Relaxed surfaces of Ta2VO6 (P42/mnm)

Miller indices refer to the conventional cell with roughly a = 4.7 Å, c = 9.1 Å. A slab's termination, or an adsorbate's site, needn't be the most stable one. Unless it was free, the lattice is the bulk crystal's, which may come from another functional.

A (110) slab (72 O, 24 Ta and 12 V atoms), relaxed in r2SCAN+U with the first 36 atoms held:
108
Lattice="9.1494 0 0 0 13.5148 0 0 0 24.4269" pbc="T T F"
O 4.569 0 6.287
O 4.571 6.757 6.287
O 1.495 -0.001 6.37
O 1.497 6.756 6.372
O 7.646 6.755 6.37
O 7.644 13.513 6.372
O 2.915 2.049 7.369
O 6.227 2.05 7.37
O 2.915 4.701 7.363
O 6.226 4.701 7.363
Ta 3.018 6.753 7.435
Ta 6.128 6.755 7.435
O 2.915 8.807 7.37
O 6.227 8.807 7.368
O 2.915 11.459 7.362
O 6.225 11.459 7.364
Ta 3.012 13.511 7.436
Ta 6.121 13.512 7.434
O 9.146 2.142 7.458
V 4.571 3.375 7.483
O 9.146 4.61 7.457
V 9.147 6.754 7.511
O 9.146 8.9 7.46
V 4.571 10.132 7.482
O 9.145 11.367 7.457
V 9.143 13.512 7.509
Ta 1.559 3.375 7.782
Ta 7.583 3.377 7.782
Ta 1.559 10.133 7.782
Ta 7.583 10.135 7.783
O 4.571 6.752 8.824
O 4.573 13.509 8.824
O 1.598 6.752 8.949
O 7.543 6.753 8.948
O 1.6 13.51 8.948
O 7.545 13.511 8.949
O 4.571 3.383 9.447
O 4.571 10.139 9.447
O 1.583 3.379 9.595
O 7.559 3.38 9.595
O 1.583 10.137 9.595
O 7.559 10.137 9.595
Ta 1.561 -0.001 10.965
V 4.572 -0.001 10.964
Ta 7.582 0 10.961
O 9.147 1.26 10.962
O 2.949 1.41 10.957
O 6.193 1.41 10.957
Ta 3.265 3.378 10.963
Ta 5.877 3.378 10.964
V 9.146 3.378 10.963
O 2.948 5.346 10.969
O 6.193 5.345 10.969
O 9.145 5.496 10.965
Ta 1.56 6.757 10.961
V 4.571 6.756 10.964
Ta 7.582 6.757 10.964
O 9.145 8.017 10.962
O 2.949 8.167 10.957
O 6.193 8.167 10.957
Ta 3.265 10.136 10.964
Ta 5.877 10.135 10.963
V 9.146 10.135 10.964
O 2.95 12.103 10.968
O 6.194 12.103 10.969
O 9.146 12.254 10.965
O 1.582 3.372 12.332
O 7.56 3.372 12.331
O 1.584 10.133 12.332
O 7.559 10.132 12.331
O 4.571 3.373 12.48
O 4.571 10.128 12.481
O 1.6 0.003 12.978
O 7.543 0.004 12.978
O 1.6 6.761 12.978
O 7.542 6.761 12.977
O 4.571 0.004 13.103
O 4.571 6.76 13.103
Ta 1.559 3.378 14.144
Ta 7.583 3.38 14.143
Ta 1.558 10.136 14.145
Ta 7.582 10.138 14.144
V 9.144 0.002 14.416
V 4.57 3.377 14.445
V 9.144 6.757 14.415
V 4.57 10.134 14.446
Ta 3.015 0.001 14.492
Ta 6.125 0.002 14.49
O 9.145 2.147 14.471
O 9.144 4.614 14.465
Ta 3.014 6.758 14.491
Ta 6.124 6.758 14.492
O 9.145 8.904 14.47
O 9.145 11.372 14.466
O 2.914 2.054 14.564
O 6.227 2.054 14.563
O 2.915 4.705 14.557
O 6.224 4.706 14.555
O 2.913 8.811 14.566
O 6.227 8.811 14.564
O 2.916 11.464 14.559
O 6.224 11.463 14.557
O 1.496 0.001 15.556
O 4.571 0 15.64
O 7.645 -0.001 15.556
O 1.495 6.756 15.556
O 4.57 6.756 15.64
O 7.645 6.756 15.555
